Relaxed structures from a DFT study of Mo substituting for Si at the coincidence interface of tetragonal MoSi2(110) with Ti(0001)

They can include metastable forms and reference structures, such as a clean host or a free molecule. Learned potentials proposed many of the starting structures, and made any amorphous part.

A periodic cell (Mo25Si47Ti36), relaxed in r2SCAN with the first 21 atoms held:
108
Lattice="9.0347 0 0 4.4959 7.8367 0 -0.3944 -0.2284 22.7739" pbc="T T T"
Ti 10.515 4.364 19.083
Ti 2.944 1.772 19.324
Ti 8.995 6.924 19.324
Ti 9.066 1.795 19.374
Ti 4.445 4.382 19.382
Ti 7.566 4.385 19.374
Ti 12.007 6.927 19.382
Ti 5.987 1.741 19.536
Ti 5.987 6.974 19.546
Si 1.507 1.673 21.552
Si 3.768 3.001 21.553
Si 8.192 3.019 21.574
Mo 10.505 4.358 21.635
Si 3.793 5.704 21.577
Si 8.194 5.726 21.552
Si 10.471 7.027 21.553
Mo 8.253 0.445 21.748
Mo 5.99 4.352 21.748
Mo 3.745 0.443 21.766
Si 5.981 1.738 21.974
Si 6.003 6.984 21.979
Si 9.787 3.949 1.08
Si 12.014 5.239 1.08
Si 3.04 0.042 1.236
Si 7.528 0.017 1.154
Si 5.239 1.316 1.236
Si 9.781 1.336 1.154
Mo 3.003 2.639 1.153
Mo 7.544 2.65 1.211
Si 5.252 3.945 1.154
Si 7.517 5.244 1.154
Mo 5.226 6.54 1.21
Mo 9.77 6.552 1.153
Mo 4.14 0.684 3.448
Mo 8.655 0.682 3.437
Si 1.885 2.004 3.417
Si 4.115 3.295 3.419
Si 8.645 3.294 3.443
Mo 6.385 4.602 3.439
Mo 10.9 4.6 3.416
Si 4.118 5.905 3.43
Si 8.657 5.908 3.418
Si 6.364 7.205 3.44
Si 10.887 7.201 3.416
Si 6.413 2.001 3.451
Si 3.025 0.046 5.684
Si 7.535 0.05 5.705
Si 0.733 1.342 5.696
Si 5.271 1.345 5.691
Mo 3.005 2.651 5.684
Mo 7.525 2.65 5.704
Si 5.274 3.954 5.709
Si 9.78 3.958 5.677
Si 2.976 5.249 5.671
Si 7.501 5.244 5.703
Mo 5.247 6.564 5.675
Mo 9.768 6.567 5.684
Mo 4.151 0.706 7.904
Mo 10.88 4.594 7.914
Si 4.143 5.935 7.893
Si 6.35 7.204 7.878
Mo 8.663 0.7 7.952
Si 1.87 2.008 7.967
Si 4.137 3.301 7.982
Si 8.642 3.311 8.023
Mo 6.385 4.613 7.981
Si 8.642 5.914 7.951
Si 10.905 7.234 7.976
Si 6.415 1.989 8.056
Si 2.974 0.043 9.902
Si 3 5.334 9.928
Mo 5.218 6.584 10.14
Mo 3.001 2.65 10.16
Mo 9.78 6.57 10.152
Mo 7.545 2.738 10.253
Si 9.865 3.984 10.345
Si 0.798 1.303 10.4
Si 5.158 1.292 10.409
Si 5.197 4.011 10.369
Si 7.458 5.386 10.361
Mo 7.481 0.117 10.522
Ti 3.008 0.017 12.335
Ti 3.01 5.193 12.39
Ti 8.914 5.119 12.529
Ti 1.418 2.61 12.619
Ti 4.536 2.619 12.592
Ti 6.079 5.136 12.6
Ti 0.041 -0.03 12.65
Ti 5.93 -0.028 12.703
Ti 7.492 2.399 12.757
Ti 10.559 4.427 14.747
Ti 3.013 1.627 14.763
Ti 4.428 4.364 14.79
Ti 8.874 6.93 14.783
Ti 12.035 6.908 14.833
Ti 6.046 6.964 14.825
Ti 5.961 1.744 14.914
Ti 8.969 1.696 14.902
Ti 7.495 4.244 14.858
Ti 1.503 2.597 17.022
Ti 8.981 5.222 17.041
Ti 2.949 -0.026 17.119
Ti 6.01 -0.001 17.128
Ti 3.029 5.241 17.064
Ti 6 5.269 17.14
Ti 0.043 -0.05 17.167
Ti 4.517 2.611 17.155
Ti 7.465 2.575 17.207

A periodic cell (Mo25Si47Ti36), relaxed in r2SCAN with the first 21 atoms held:
108
Lattice="9.0347 0 0 4.4959 7.8367 0 -0.3944 -0.2284 22.7739" pbc="T T T"
Ti 10.515 4.364 19.083
Ti 2.944 1.772 19.324
Ti 8.995 6.924 19.324
Ti 9.066 1.795 19.374
Ti 4.445 4.382 19.382
Ti 7.566 4.385 19.374
Ti 12.007 6.927 19.382
Ti 5.987 1.741 19.536
Ti 5.987 6.974 19.546
Si 1.507 1.673 21.552
Si 3.768 3.001 21.553
Si 8.192 3.019 21.574
Mo 10.505 4.358 21.635
Si 3.793 5.704 21.577
Si 8.194 5.726 21.552
Si 10.471 7.027 21.553
Mo 8.253 0.445 21.748
Mo 5.99 4.352 21.748
Mo 3.745 0.443 21.766
Si 5.981 1.738 21.974
Si 6.003 6.984 21.979
Si 9.778 3.946 1.079
Si 12.006 5.236 1.081
Si 3.032 0.038 1.236
Si 7.519 0.014 1.153
Si 5.231 1.312 1.235
Si 9.773 1.333 1.154
Mo 2.994 2.636 1.153
Mo 7.536 2.647 1.212
Si 5.244 3.942 1.153
Si 7.509 5.241 1.155
Mo 5.218 6.537 1.209
Mo 9.761 6.548 1.153
Mo 4.123 0.679 3.447
Mo 8.639 0.676 3.437
Si 1.867 1.997 3.415
Si 4.098 3.288 3.418
Si 8.629 3.288 3.441
Mo 6.369 4.596 3.44
Mo 10.884 4.593 3.418
Si 4.103 5.899 3.429
Si 8.64 5.901 3.419
Si 6.348 7.2 3.439
Si 10.869 7.193 3.417
Si 6.397 1.995 3.452
Si 3 0.035 5.683
Si 7.513 0.038 5.695
Si 0.708 1.334 5.702
Si 5.243 1.335 5.689
Mo 2.981 2.638 5.684
Mo 7.498 2.64 5.704
Si 5.255 3.949 5.703
Si 9.754 3.946 5.678
Si 2.951 5.24 5.671
Si 7.482 5.236 5.711
Mo 5.226 6.556 5.675
Mo 9.741 6.558 5.683
Mo 4.136 0.691 7.914
Mo 10.857 4.597 7.902
Si 4.123 5.921 7.882
Si 6.32 7.202 7.891
Mo 8.615 0.679 7.951
Si 1.833 1.988 7.972
Si 6.363 1.999 8.017
Si 4.105 3.291 7.95
Mo 6.353 4.602 7.987
Si 8.614 5.899 7.983
Si 10.863 7.22 7.963
Si 8.618 3.274 8.054
Si 2.908 0.063 9.919
Si 2.977 5.286 9.91
Mo 5.223 6.598 10.143
Mo 2.967 2.648 10.15
Mo 7.396 2.66 10.242
Mo 9.765 6.548 10.164
Si 5.158 1.268 10.344
Si 7.519 -0.007 10.363
Si 9.832 4.008 10.406
Si 5.162 4.059 10.388
Si 7.467 5.35 10.384
Mo 9.727 1.435 10.527
Ti 3.072 -0.013 12.369
Ti 3.075 5.214 12.353
Ti 4.664 2.6 12.534
Ti 0.091 0.011 12.646
Ti 6.034 0.074 12.601
Ti 6.1 5.171 12.624
Ti 9.003 5.265 12.591
Ti 1.593 2.558 12.729
Ti 7.723 2.597 12.753
Ti 3.148 1.651 14.795
Ti 4.467 4.348 14.783
Ti 10.606 4.441 14.751
Ti 12.081 6.905 14.772
Ti 6.113 7.022 14.824
Ti 8.986 7.006 14.806
Ti 6.085 1.781 14.877
Ti 7.563 4.303 14.877
Ti 9.015 1.706 14.961
Ti 1.556 2.611 17.013
Ti 9.02 5.238 17.049
Ti 2.964 -0.015 17.133
Ti 6.068 0.035 17.128
Ti 3.045 5.261 17.052
Ti 6.021 5.286 17.134
Ti 0.057 -0.056 17.165
Ti 4.569 2.607 17.154
Ti 7.486 2.608 17.213

A periodic cell (Mo25Si47Ti36), relaxed in r2SCAN with the first 21 atoms held:
108
Lattice="9.0347 0 0 4.4959 7.8367 0 -0.3944 -0.2284 22.7739" pbc="T T T"
Ti 10.515 4.364 19.083
Ti 2.944 1.772 19.324
Ti 8.995 6.924 19.324
Ti 9.066 1.795 19.374
Ti 4.445 4.382 19.382
Ti 7.566 4.385 19.374
Ti 12.007 6.927 19.382
Ti 5.987 1.741 19.536
Ti 5.987 6.974 19.546
Si 1.507 1.673 21.552
Si 3.768 3.001 21.553
Si 8.192 3.019 21.574
Mo 10.505 4.358 21.635
Si 3.793 5.704 21.577
Si 8.194 5.726 21.552
Si 10.471 7.027 21.553
Mo 8.253 0.445 21.748
Mo 5.99 4.352 21.748
Mo 3.745 0.443 21.766
Si 5.981 1.738 21.974
Si 6.003 6.984 21.979
Mo 3 2.631 1.148
Si 9.785 3.941 1.078
Si 12.014 5.232 1.078
Mo 9.768 6.545 1.148
Si 3.038 0.033 1.237
Si 7.526 0.009 1.152
Si 5.237 1.307 1.236
Si 9.779 1.329 1.151
Mo 7.542 2.642 1.209
Si 5.251 3.938 1.152
Si 7.516 5.236 1.151
Mo 5.225 6.533 1.207
Mo 4.135 0.669 3.448
Mo 8.652 0.667 3.43
Si 1.88 1.987 3.414
Si 4.11 3.277 3.408
Si 8.641 3.278 3.434
Mo 6.382 4.588 3.43
Mo 10.897 4.585 3.409
Si 4.122 5.894 3.432
Si 8.652 5.894 3.413
Si 6.363 7.192 3.439
Si 10.881 7.186 3.408
Si 6.406 1.984 3.453
Si 3.014 0.019 5.7
Si 7.533 0.027 5.675
Si 0.732 1.314 5.702
Si 5.253 1.316 5.723
Mo 3.001 2.623 5.674
Mo 7.517 2.627 5.689
Si 5.269 3.935 5.675
Si 9.772 3.933 5.66
Si 2.974 5.229 5.655
Si 7.497 5.232 5.702
Mo 5.25 6.547 5.676
Mo 9.762 6.549 5.674
Si 1.881 1.964 7.942
Si 4.135 3.283 7.937
Mo 10.878 4.573 7.878
Si 4.151 5.91 7.854
Si 8.633 5.904 7.941
Si 10.899 7.204 7.938
Mo 4.144 0.673 7.963
Mo 8.642 0.676 7.953
Si 6.405 1.983 8.008
Si 8.64 3.278 8.006
Mo 6.385 4.574 7.953
Si 6.403 7.214 8.024
Si 3.009 5.248 9.891
Mo 3.001 2.684 10.098
Mo 5.214 6.526 10.107
Mo 9.815 6.518 10.098
Si 0.781 1.265 10.178
Si 5.241 1.309 10.201
Si 7.48 5.298 10.178
Si 7.556 -0.042 10.341
Mo 7.53 2.634 10.262
Si 5.222 3.988 10.341
Si 9.837 3.97 10.29
Mo 3.046 0.037 10.846
Ti 3.022 5.256 12.344
Ti 5.908 0.025 12.447
Ti 1.508 2.535 12.421
Ti 4.459 2.525 12.447
Ti 8.942 5.297 12.421
Ti 0.07 0.051 12.523
Ti 6.073 5.286 12.523
Ti 7.511 2.624 12.849
Ti 2.931 -0.03 13.233
Ti 10.445 4.323 14.663
Ti 5.865 1.67 14.844
Ti 9.166 1.669 14.829
Ti 4.591 4.281 14.754
Ti 7.507 4.535 14.829
Ti 11.992 7.102 14.754
Ti 3.014 1.956 14.926
Ti 9.19 6.892 14.925
Ti 5.766 6.845 14.961
Ti 3.018 5.254 16.949
Ti 2.932 -0.028 17.054
Ti 1.474 2.637 17.072
Ti 7.487 2.61 17.094
Ti 9.015 5.218 17.072
Ti 0.018 -0.016 17.206
Ti 6.053 0.068 17.185
Ti 4.569 2.632 17.185
Ti 5.987 5.275 17.206

A periodic cell (Mo25Si47Ti36), relaxed in r2SCAN with the first 21 atoms held:
108
Lattice="9.0347 0 0 4.4959 7.8367 0 -0.3944 -0.2284 22.7739" pbc="T T T"
Ti 10.515 4.364 19.083
Ti 2.944 1.772 19.324
Ti 8.995 6.924 19.324
Ti 9.066 1.795 19.374
Ti 4.445 4.382 19.382
Ti 7.566 4.385 19.374
Ti 12.007 6.927 19.382
Ti 5.987 1.741 19.536
Ti 5.987 6.974 19.546
Si 1.507 1.673 21.552
Si 3.768 3.001 21.553
Si 8.192 3.019 21.574
Mo 10.505 4.358 21.635
Si 3.793 5.704 21.577
Si 8.194 5.726 21.552
Si 10.471 7.027 21.553
Mo 8.253 0.445 21.748
Mo 5.99 4.352 21.748
Mo 3.745 0.443 21.766
Si 5.981 1.738 21.974
Si 6.003 6.984 21.979
Mo 3.006 2.634 1.149
Si 9.79 3.945 1.081
Si 12.019 5.235 1.08
Mo 9.774 6.549 1.149
Si 3.043 0.037 1.235
Si 7.532 0.013 1.154
Si 0.75 1.332 1.153
Si 5.244 1.311 1.236
Mo 7.549 2.646 1.208
Si 5.256 3.941 1.154
Si 7.522 5.24 1.153
Mo 5.23 6.536 1.208
Mo 4.148 0.677 3.441
Mo 8.663 0.675 3.434
Si 1.892 1.995 3.418
Si 6.421 1.993 3.448
Si 4.123 3.287 3.417
Si 8.653 3.286 3.441
Mo 6.393 4.594 3.434
Mo 10.909 4.592 3.408
Si 4.127 5.897 3.43
Si 8.665 5.9 3.418
Si 6.372 7.198 3.437
Si 10.895 7.192 3.417
Si 3.036 0.032 5.682
Si 7.548 0.037 5.705
Si 0.745 1.328 5.703
Si 5.284 1.334 5.683
Mo 3.013 2.642 5.674
Mo 7.536 2.639 5.7
Si 5.285 3.943 5.705
Si 9.792 3.945 5.67
Si 2.987 5.237 5.667
Si 7.516 5.238 5.703
Mo 5.258 6.552 5.667
Mo 9.784 6.551 5.674
Mo 4.163 0.685 7.861
Mo 10.893 4.583 7.911
Si 4.16 5.917 7.873
Si 6.373 7.198 7.888
Mo 8.685 0.677 7.967
Si 1.893 1.99 7.97
Si 4.161 3.271 7.976
Si 8.659 3.289 7.995
Mo 6.406 4.612 7.967
Si 8.661 5.904 7.97
Si 10.901 7.234 7.976
Si 6.405 1.984 8.066
Si 3.06 0.046 9.908
Si 3.041 5.268 9.909
Mo 5.255 6.55 10.144
Mo 3.037 2.634 10.173
Mo 7.594 2.673 10.224
Mo 9.789 6.576 10.173
Si 7.56 -0.016 10.387
Si 0.814 1.263 10.354
Si 5.245 3.981 10.387
Si 9.921 4.02 10.373
Si 7.493 5.329 10.354
Mo 5.306 1.347 10.601
Ti 2.946 5.212 12.337
Ti 2.949 -0.018 12.376
Ti 0.006 0.031 12.626
Ti 1.35 2.586 12.554
Ti 8.908 5.134 12.554
Ti 6.023 5.241 12.625
Ti 5.929 -0.063 12.692
Ti 4.395 2.587 12.692
Ti 7.37 2.541 12.754
Ti 10.562 4.391 14.726
Ti 2.924 1.626 14.806
Ti 4.418 4.387 14.797
Ti 11.998 6.9 14.797
Ti 6.011 6.987 14.838
Ti 8.859 6.978 14.806
Ti 5.975 1.733 14.941
Ti 8.919 1.744 14.879
Ti 7.448 4.281 14.878
Ti 1.465 2.605 17.031
Ti 8.982 5.226 17.03
Ti 2.933 -0.028 17.139
Ti 6.007 0.012 17.137
Ti 4.497 2.62 17.137
Ti 3.012 5.251 17.051
Ti 0.022 -0.029 17.154
Ti 7.45 2.588 17.217
Ti 5.979 5.284 17.155

A periodic cell (Mo25Si47Ti36), relaxed in r2SCAN with the first 21 atoms held:
108
Lattice="9.0347 0 0 4.4959 7.8367 0 -0.3944 -0.2284 22.7739" pbc="T T T"
Ti 10.515 4.364 19.083
Ti 2.944 1.772 19.324
Ti 8.995 6.924 19.324
Ti 9.066 1.795 19.374
Ti 4.445 4.382 19.382
Ti 7.566 4.385 19.374
Ti 12.007 6.927 19.382
Ti 5.987 1.741 19.536
Ti 5.987 6.974 19.546
Si 1.507 1.673 21.552
Si 3.768 3.001 21.553
Si 8.192 3.019 21.574
Mo 10.505 4.358 21.635
Si 3.793 5.704 21.577
Si 8.194 5.726 21.552
Si 10.471 7.027 21.553
Mo 8.253 0.445 21.748
Mo 5.99 4.352 21.748
Mo 3.745 0.443 21.766
Si 5.981 1.738 21.974
Si 6.003 6.984 21.979
Mo 2.995 2.628 1.15
Si 9.78 3.938 1.08
Si 12.009 5.229 1.081
Mo 9.763 6.542 1.149
Si 3.033 0.03 1.236
Si 7.52 0.006 1.153
Si 5.233 1.305 1.236
Si 9.774 1.325 1.156
Mo 7.537 2.639 1.211
Si 5.245 3.935 1.153
Si 7.511 5.233 1.155
Mo 5.22 6.53 1.207
Mo 4.127 0.664 3.442
Mo 8.641 0.662 3.435
Si 1.87 1.982 3.418
Si 4.101 3.274 3.419
Si 8.632 3.273 3.439
Mo 6.372 4.58 3.435
Mo 10.887 4.579 3.41
Si 4.106 5.884 3.427
Si 8.643 5.887 3.418
Si 6.35 7.185 3.441
Si 10.873 7.179 3.418
Si 6.4 1.981 3.453
Si 3.005 0.014 5.681
Si 7.519 0.016 5.706
Si 0.713 1.312 5.706
Si 5.248 1.313 5.686
Mo 2.986 2.612 5.677
Mo 7.503 2.619 5.701
Si 5.253 3.928 5.706
Si 9.757 3.925 5.671
Si 2.957 5.219 5.67
Si 7.486 5.217 5.706
Mo 5.23 6.536 5.668
Mo 9.745 6.541 5.676
Mo 4.139 0.671 7.915
Mo 10.868 4.568 7.864
Si 4.115 5.89 7.892
Si 6.326 7.171 7.875
Mo 8.622 0.643 7.966
Si 1.835 1.982 7.978
Si 6.377 1.967 7.989
Si 4.104 3.264 7.973
Mo 6.346 4.573 7.966
Si 8.626 5.856 7.978
Si 10.866 7.187 7.973
Si 8.631 3.273 8.068
Si 2.949 -0.019 9.905
Si 2.93 5.203 9.92
Mo 5.234 6.538 10.142
Mo 2.959 2.631 10.177
Mo 7.444 2.585 10.224
Mo 9.747 6.509 10.177
Si 7.547 -0.065 10.353
Si 5.095 1.225 10.365
Si 0.774 1.262 10.406
Si 5.196 3.993 10.352
Si 7.473 5.294 10.405
Mo 9.693 3.888 10.595
Ti 3.067 0.052 12.331
Ti 3.054 5.275 12.387
Ti 6.085 0.152 12.539
Ti 4.657 2.617 12.539
Ti -0.005 0.059 12.638
Ti 6.042 5.218 12.638
Ti 1.599 2.587 12.706
Ti 9.033 5.351 12.706
Ti 7.704 2.736 12.765
Ti 3.111 1.689 14.803
Ti 4.456 4.39 14.784
Ti 10.611 4.42 14.811
Ti 12.019 6.932 14.785
Ti 6.109 7.045 14.804
Ti 9.006 7.11 14.802
Ti 6.091 1.802 14.873
Ti 9.025 1.752 14.911
Ti 7.508 4.371 14.911
Ti 1.538 2.61 17.036
Ti 9.023 5.288 17.036
Ti 2.967 -0.008 17.124
Ti 6.055 0.067 17.142
Ti 4.569 2.634 17.143
Ti 3.051 5.274 17.068
Ti 0.056 -0.024 17.155
Ti 7.505 2.62 17.206
Ti 5.999 5.311 17.155

A periodic cell (Mo25Si47Ti36), relaxed in r2SCAN with the first 21 atoms held:
108
Lattice="9.0347 0 0 4.4959 7.8367 0 -0.3944 -0.2284 22.7739" pbc="T T T"
Ti 10.515 4.364 19.083
Ti 2.944 1.772 19.324
Ti 8.995 6.924 19.324
Ti 9.066 1.795 19.374
Ti 4.445 4.382 19.382
Ti 7.566 4.385 19.374
Ti 12.007 6.927 19.382
Ti 5.987 1.741 19.536
Ti 5.987 6.974 19.546
Si 1.507 1.673 21.552
Si 3.768 3.001 21.553
Si 8.192 3.019 21.574
Mo 10.505 4.358 21.635
Si 3.793 5.704 21.577
Si 8.194 5.726 21.552
Si 10.471 7.027 21.553
Mo 8.253 0.445 21.748
Mo 5.99 4.352 21.748
Mo 3.745 0.443 21.766
Si 5.981 1.738 21.974
Si 6.003 6.984 21.979
Si 9.783 3.94 1.081
Si 12.01 5.23 1.084
Si 3.034 0.031 1.237
Si 7.523 0.008 1.152
Si 5.236 1.306 1.236
Si 9.776 1.327 1.155
Mo 2.998 2.629 1.152
Mo 7.541 2.641 1.213
Si 5.248 3.937 1.152
Si 7.513 5.234 1.155
Mo 5.222 6.531 1.21
Mo 9.766 6.543 1.152
Mo 4.132 0.667 3.447
Mo 8.647 0.664 3.436
Si 1.877 1.988 3.413
Si 6.406 1.984 3.45
Si 4.107 3.278 3.417
Si 8.641 3.278 3.447
Mo 6.377 4.584 3.436
Mo 10.894 4.583 3.422
Si 4.11 5.887 3.433
Si 8.651 5.89 3.413
Si 6.351 7.185 3.448
Si 10.88 7.182 3.417
Si 3.009 0.016 5.676
Si 7.528 0.017 5.706
Si 0.72 1.315 5.683
Si 5.258 1.319 5.685
Mo 2.99 2.625 5.681
Mo 7.512 2.625 5.699
Si 5.258 3.936 5.706
Si 9.779 3.937 5.711
Si 2.971 5.227 5.692
Si 7.492 5.221 5.683
Mo 5.231 6.536 5.687
Mo 9.758 6.538 5.681
Mo 4.14 0.671 7.897
Si 1.855 1.964 7.941
Si 4.108 3.284 7.948
Si 8.621 5.882 7.941
Si 6.326 7.17 7.877
Si 10.886 7.18 7.948
Mo 8.639 0.671 7.964
Si 6.384 1.971 8.015
Si 8.623 3.267 8.009
Mo 6.379 4.573 7.964
Mo 10.881 4.575 7.963
Si 4.079 5.868 8.033
Si 2.974 -0.005 9.928
Mo 2.987 2.569 10.102
Mo 9.709 6.563 10.102
Si 7.528 -0.026 10.199
Si 9.778 3.936 10.203
Si 5.221 3.956 10.198
Mo 5.232 6.536 10.156
Si 0.769 1.261 10.315
Si 5.177 1.271 10.308
Mo 7.497 2.615 10.271
Si 7.47 5.289 10.314
Mo 2.944 5.211 10.783
Ti 6.064 -0.06 12.436
Ti 3.05 0.04 12.388
Ti 1.474 2.692 12.439
Ti 4.464 2.703 12.435
Ti 9.062 5.189 12.439
Ti -0.047 0.083 12.546
Ti 6.042 5.17 12.545
Ti 7.524 2.631 12.865
Ti 3.253 5.39 13.166
Ti 2.999 1.819 14.745
Ti 9.064 6.946 14.745
Ti 5.852 1.663 14.815
Ti 9.169 1.718 14.846
Ti 10.409 4.303 14.82
Ti 7.551 4.513 14.846
Ti 5.897 6.922 14.79
Ti 4.73 4.197 14.939
Ti 11.989 7.265 14.94
Ti 3.046 5.27 16.978
Ti 2.966 -0.009 17.05
Ti 1.518 2.605 17.074
Ti 7.474 2.602 17.083
Ti 9.008 5.272 17.073
Ti 0.098 0.003 17.2
Ti 5.997 0.078 17.186
Ti 4.55 2.577 17.186
Ti 6.043 5.334 17.2

A periodic cell (Mo25Si47Ti36), relaxed in r2SCAN with the first 21 atoms held:
108
Lattice="9.0347 0 0 4.4959 7.8367 0 -0.3944 -0.2284 22.7739" pbc="T T T"
Ti 10.515 4.364 19.083
Ti 2.944 1.772 19.324
Ti 8.995 6.924 19.324
Ti 9.066 1.795 19.374
Ti 4.445 4.382 19.382
Ti 7.566 4.385 19.374
Ti 12.007 6.927 19.382
Ti 5.987 1.741 19.536
Ti 5.987 6.974 19.546
Si 1.507 1.673 21.552
Si 3.768 3.001 21.553
Si 8.192 3.019 21.574
Mo 10.505 4.358 21.635
Si 3.793 5.704 21.577
Si 8.194 5.726 21.552
Si 10.471 7.027 21.553
Mo 8.253 0.445 21.748
Mo 5.99 4.352 21.748
Mo 3.745 0.443 21.766
Si 5.981 1.738 21.974
Si 6.003 6.984 21.979
Si 9.781 3.937 1.082
Si 12.009 5.227 1.082
Si 3.033 0.029 1.238
Si 7.52 0.005 1.155
Si 5.232 1.303 1.237
Si 9.774 1.324 1.158
Mo 2.995 2.626 1.153
Mo 7.537 2.638 1.213
Si 5.245 3.933 1.155
Si 7.51 5.232 1.158
Mo 5.22 6.529 1.21
Mo 9.763 6.54 1.153
Mo 4.127 0.661 3.449
Mo 8.641 0.66 3.441
Si 1.872 1.98 3.422
Si 6.398 1.976 3.45
Si 4.101 3.271 3.426
Si 8.632 3.27 3.443
Mo 6.373 4.577 3.441
Mo 10.888 4.577 3.414
Si 4.108 5.882 3.43
Si 8.644 5.885 3.422
Si 6.352 7.182 3.446
Si 10.873 7.176 3.426
Si 3.006 0.01 5.693
Si 7.521 0.01 5.715
Si 0.717 1.305 5.713
Si 5.246 1.308 5.693
Mo 2.985 2.61 5.689
Mo 7.504 2.616 5.708
Si 5.254 3.925 5.716
Si 9.761 3.922 5.669
Si 2.961 5.217 5.67
Si 7.487 5.216 5.715
Mo 5.235 6.531 5.675
Mo 9.745 6.535 5.688
Mo 4.129 0.663 7.921
Mo 10.886 4.573 7.864
Si 4.124 5.887 7.9
Si 6.325 7.162 7.892
Mo 8.624 0.636 7.971
Si 6.365 1.95 8.026
Si 1.833 1.98 8.009
Si 8.577 3.232 7.981
Si 4.113 3.258 7.982
Mo 6.35 4.569 7.988
Si 8.629 5.848 8.014
Si 10.868 7.189 7.976
Si 2.943 -0.009 9.919
Si 2.95 5.222 9.93
Mo 2.981 2.61 10.205
Mo 7.431 2.562 10.233
Mo 5.224 6.536 10.162
Mo 9.751 6.535 10.2
Ti 9.717 3.888 10.255
Si 7.551 -0.067 10.371
Si 5.134 1.236 10.366
Si 5.197 3.994 10.379
Si 0.773 1.235 10.472
Si 7.46 5.305 10.479
Ti 3.109 0.02 12.342
Ti 3.029 5.197 12.371
Ti 6.088 0.146 12.562
Ti 4.657 2.597 12.556
Ti 9.043 5.325 12.637
Mo 8.955 0.182 12.663
Ti 1.584 2.553 12.682
Ti 7.643 2.814 12.749
Ti 5.945 5.34 12.664
Ti 12.135 6.891 14.734
Ti 3.18 1.719 14.807
Ti 4.476 4.287 14.825
Ti 10.588 4.444 14.761
Ti 9.01 7.072 14.799
Ti 6.05 7.172 14.785
Ti 6.103 1.808 14.863
Ti 9.005 1.769 14.922
Ti 7.527 4.442 14.878
Ti 1.563 2.621 17.012
Ti 9.023 5.266 17.047
Ti 2.956 0 17.12
Ti 6.09 0.059 17.116
Ti 3.04 5.272 17.054
Ti 6.002 5.347 17.119
Ti 0.046 -0.018 17.167
Ti 4.581 2.603 17.167
Ti 7.487 2.658 17.197

A periodic cell (Mo24Si48Ti36), relaxed in r2SCAN with the first 21 atoms held:
108
Lattice="9.0347 0 0 4.4959 7.8367 0 -0.3944 -0.2284 22.7739" pbc="T T T"
Ti 10.515 4.364 19.083
Ti 2.944 1.772 19.324
Ti 8.995 6.924 19.324
Ti 9.066 1.795 19.374
Ti 4.445 4.382 19.382
Ti 7.566 4.385 19.374
Ti 12.007 6.927 19.382
Ti 5.987 1.741 19.536
Ti 5.987 6.974 19.546
Si 1.507 1.673 21.552
Si 3.768 3.001 21.553
Si 8.192 3.019 21.574
Mo 10.505 4.358 21.635
Si 3.793 5.704 21.577
Si 8.194 5.726 21.552
Si 10.471 7.027 21.553
Mo 8.253 0.445 21.748
Mo 5.99 4.352 21.748
Mo 3.745 0.443 21.766
Si 5.981 1.738 21.974
Si 6.003 6.984 21.979
Si 9.771 3.95 1.083
Si 11.998 5.24 1.084
Si 3.022 0.042 1.24
Si 7.511 0.017 1.156
Si 5.221 1.315 1.238
Si 9.764 1.336 1.159
Mo 2.985 2.638 1.157
Mo 7.527 2.649 1.215
Si 5.235 3.945 1.156
Si 7.499 5.243 1.16
Mo 5.21 6.541 1.212
Mo 9.752 6.551 1.157
Mo 8.622 0.684 3.445
Si 1.853 2.004 3.425
Si 4.08 3.294 3.429
Si 8.612 3.294 3.445
Mo 6.352 4.6 3.447
Mo 10.869 4.601 3.419
Si 4.089 5.906 3.434
Si 8.624 5.908 3.424
Si 10.853 7.199 3.428
Mo 4.106 0.684 3.453
Si 6.378 2 3.451
Si 6.331 7.205 3.45
Si 2.976 0.043 5.701
Si 7.493 0.047 5.714
Si 5.213 1.342 5.695
Si 9.724 1.342 5.709
Mo 2.954 2.645 5.698
Mo 7.474 2.652 5.713
Si 5.223 3.961 5.723
Si 9.733 3.958 5.675
Si 7.455 5.252 5.72
Si 11.968 5.25 5.678
Mo 5.204 6.568 5.684
Mo 9.717 6.568 5.693
Mo 4.086 0.702 7.927
Mo 10.853 4.617 7.878
Si 4.086 5.935 7.915
Si 6.283 7.214 7.91
Mo 8.584 0.692 7.978
Si 1.797 2.025 8.02
Si 6.315 2.004 8.011
Si 4.073 3.297 8.004
Si 8.538 3.291 7.98
Mo 6.302 4.625 7.997
Si 8.589 5.897 8.023
Si 10.825 7.234 7.965
Si 2.91 0.036 9.94
Si 11.939 5.265 9.952
Si 7.47 0.036 10.245
Mo 2.949 2.624 10.24
Mo 7.353 2.653 10.21
Mo 5.175 6.609 10.197
Mo 9.736 6.566 10.196
Ti 9.701 3.889 10.27
Si 5.105 1.253 10.395
Si 5.139 4.052 10.409
Si 7.446 5.352 10.448
Si 0.673 1.296 10.52
Ti 3.064 -0.016 12.361
Ti 3.151 5.186 12.377
Ti 6.168 0.134 12.611
Ti 4.756 2.594 12.566
Ti 9.051 5.286 12.614
Si 4.713 7.635 12.632
Ti 7.87 2.496 12.666
Ti 1.735 2.553 12.744
Ti 6.075 5.18 12.704
Ti 12.247 6.88 14.717
Ti 3.313 1.629 14.831
Ti 9.085 1.572 14.822
Ti 4.446 4.248 14.843
Ti 10.621 4.457 14.781
Ti 9.05 6.986 14.799
Ti 6.183 7.061 14.812
Ti 6.157 1.85 14.89
Ti 7.656 4.262 14.853
Ti 1.585 2.579 16.968
Ti 3.001 -0.033 17.141
Ti 6.114 0.022 17.088
Ti 3.065 5.272 17.064
Ti 6.043 5.271 17.092
Ti 9.032 5.254 17.061
Ti 0.073 -0.042 17.152
Ti 4.617 2.587 17.191
Ti 7.57 2.614 17.192
